Relaxed structures from a DFT study of interstitial H in amorphous InGaZnO4 (cooled at 3 K/ps)

They can include metastable forms and reference structures, such as a clean host or a free molecule. Learned potentials proposed many of the starting structures, and made any amorphous part.

A periodic cell (Ga24HIn24O96Zn24, charge -1), relaxed in HSE06:
169
Lattice="12.9457 0 0 0 12.9457 0 0 0 12.9457" pbc="T T T"
Zn 3.469 4.865 0.024
Zn 3.387 7.906 0.046
O 5.416 1.134 0.142
O 2.286 6.292 0.095
In 11.184 8.385 0.141
O 8.203 12.913 0.244
Zn 1.041 2.391 0.322
O 5.251 7.869 0.322
O 12.479 6.64 0.536
Ga 4.591 12.431 0.637
In 2.19 10.392 0.689
O 5.148 4.352 0.839
O 9.529 7.416 0.777
Ga 9.789 0.558 0.991
Ga 12.065 4.859 1.034
Zn 12.347 11.414 1.02
Zn 7.201 1.731 1.227
O 12.33 9.472 1.429
O 7.687 9.978 1.405
In 6.377 5.886 1.461
O 4.312 10.757 1.515
In 4.286 2.436 1.559
Ga 9.442 3.751 1.641
Zn 5.818 9.373 1.565
O 2.445 8.585 1.847
O 10.904 12.375 1.84
Ga 8.676 8.522 1.935
In 1.185 6.832 1.994
O 1.193 11.634 2.003
O 3.757 0.456 2.067
O 0.881 1.943 2.157
O 9.154 1.927 2.196
O 7.922 4.586 2.155
O 0.618 4.866 2.219
O 7.163 7.584 2.346
O 10.959 4.354 2.441
Zn 1.92 0.433 2.6
O 6.076 2.132 2.72
Ga 1.255 3.43 3.122
O 3.141 3.505 3.093
O 3.033 6.351 3.126
O 9.983 9.026 3.23
Ga 11.925 9.101 3.173
Ga 3.352 8.152 3.427
O 12.839 7.567 3.521
O 5.004 8.922 3.451
Zn 4.486 10.927 3.518
O 5.707 5.671 3.56
Zn 11.049 12.112 3.694
Ga 3.992 4.97 3.84
Ga 5.858 0.895 4.018
Zn 1.107 11.271 3.982
O 12.25 10.648 4.09
O 5.956 12.024 4.061
In 7.705 4.758 4.172
Zn 9.256 1.718 4.266
Zn 11.412 4.403 4.324
In 6.536 7.682 4.338
O 1.283 0.263 4.592
O 0.147 3.371 4.625
O 8.475 6.634 4.629
O 2.959 11.07 4.744
O 9.453 3.59 4.877
O 2.373 8.326 4.901
Ga 9.349 9.623 4.868
O 11.012 0.724 5.002
O 7.517 1.062 5.025
O 4.359 1.355 5.008
O 9.469 11.487 4.951
O 7.525 9.468 5.057
Zn 7.397 11.784 5.326
O 11.415 5.922 5.548
In 0.618 7.1 5.451
In 0.081 1.606 5.622
O 3.956 4.493 5.63
O 6.78 4.172 5.847
Ga 9.794 6.753 5.897
In 3.022 12.882 5.887
Ga 3.875 2.744 6.167
O 10.02 8.572 6.212
O 6.002 7.389 6.305
Ga 10.371 12.433 6.321
Zn 6.839 2.299 6.379
O 0.205 8.929 6.432
In 2.14 9.7 6.378
O 2.291 1.924 6.712
Ga 9.378 3.843 6.752
In 5.501 5.446 6.875
In 7.093 9.088 7.111
O 11.434 11.224 7.148
O 11.105 3.526 7.24
O 9.12 5.615 7.228
O 7.595 11.307 7.193
O 1.795 11.599 7.188
O 5.207 2.474 7.443
Zn 12.01 5.271 7.402
O 8.253 2.701 7.638
O 9.882 0.547 7.71
O 12.814 1.111 7.684
In 11.553 9.117 7.691
O 4.335 12.733 7.652
O 3.032 8.524 7.841
O 0.857 4.73 7.928
In 1.988 6.565 7.9
O 3.851 5.668 8.208
Zn 6.027 11.721 8.211
O 11.512 7.033 8.263
O 5.623 9.825 8.321
Zn 11.103 1.989 8.364
In 12.931 11.966 8.363
In 1.589 1.837 8.721
O 7.995 8.115 8.676
Zn 3.03 11.769 8.733
H 0.967 4.369 8.831
O 6.4 5.37 8.842
Ga 4.944 1.347 8.921
In 8.327 6.047 9.103
Ga 4.331 8.844 9.071
Ga 7.706 2.778 9.35
O 0.164 10.068 9.284
O 10.357 9.525 9.415
In 9.341 12.446 9.356
O 3.38 1.758 9.706
Ga 4.813 5.739 9.735
O 1.535 12.713 9.661
O 1.798 7.26 9.891
O 5.677 12.762 9.86
Ga 11.27 6.986 10.048
Ga 8.639 9.215 10.005
O 3.477 10.294 9.951
O 11.373 12.398 10.034
O 6.096 2.402 10.1
O 1.276 3.37 10.108
O 8.644 4.152 10.108
O 11.333 2.598 10.241
Zn 1.691 9.215 10.154
O 8.534 1.25 10.27
O 5.008 7.55 10.314
O 8.248 11.077 10.334
O 12.337 5.583 10.638
O 9.536 6.844 10.628
Ga 12.608 3.796 10.873
In 11.685 10.407 10.853
Zn 3.106 3.084 11.007
Zn 4.679 11.371 10.996
O 4.435 4.637 11.132
O 12.109 8.216 11.215
Zn 11.815 0.873 11.304
In 6.783 0.746 11.511
O 7.581 8.872 11.514
Ga 1.5 12.529 11.521
In 9.531 2.896 11.551
In 0.817 6.844 11.647
Ga 6.272 7.654 11.734
O 0.657 1.107 11.92
Zn 6.187 3.991 11.966
O 2.026 8.95 12.119
O 0.283 11.258 12.183
O 7.004 5.986 12.256
O 3.104 12.005 12.317
Zn 9.005 6.084 12.365
O 10.229 10.197 12.376
O 5.966 11.601 12.358
O 7.586 2.739 12.523
In 8.088 10.837 12.515
O 10.603 1.495 12.644
O 12.747 3.762 12.69
O 2.896 2.987 12.94
O 9.969 4.459 12.941
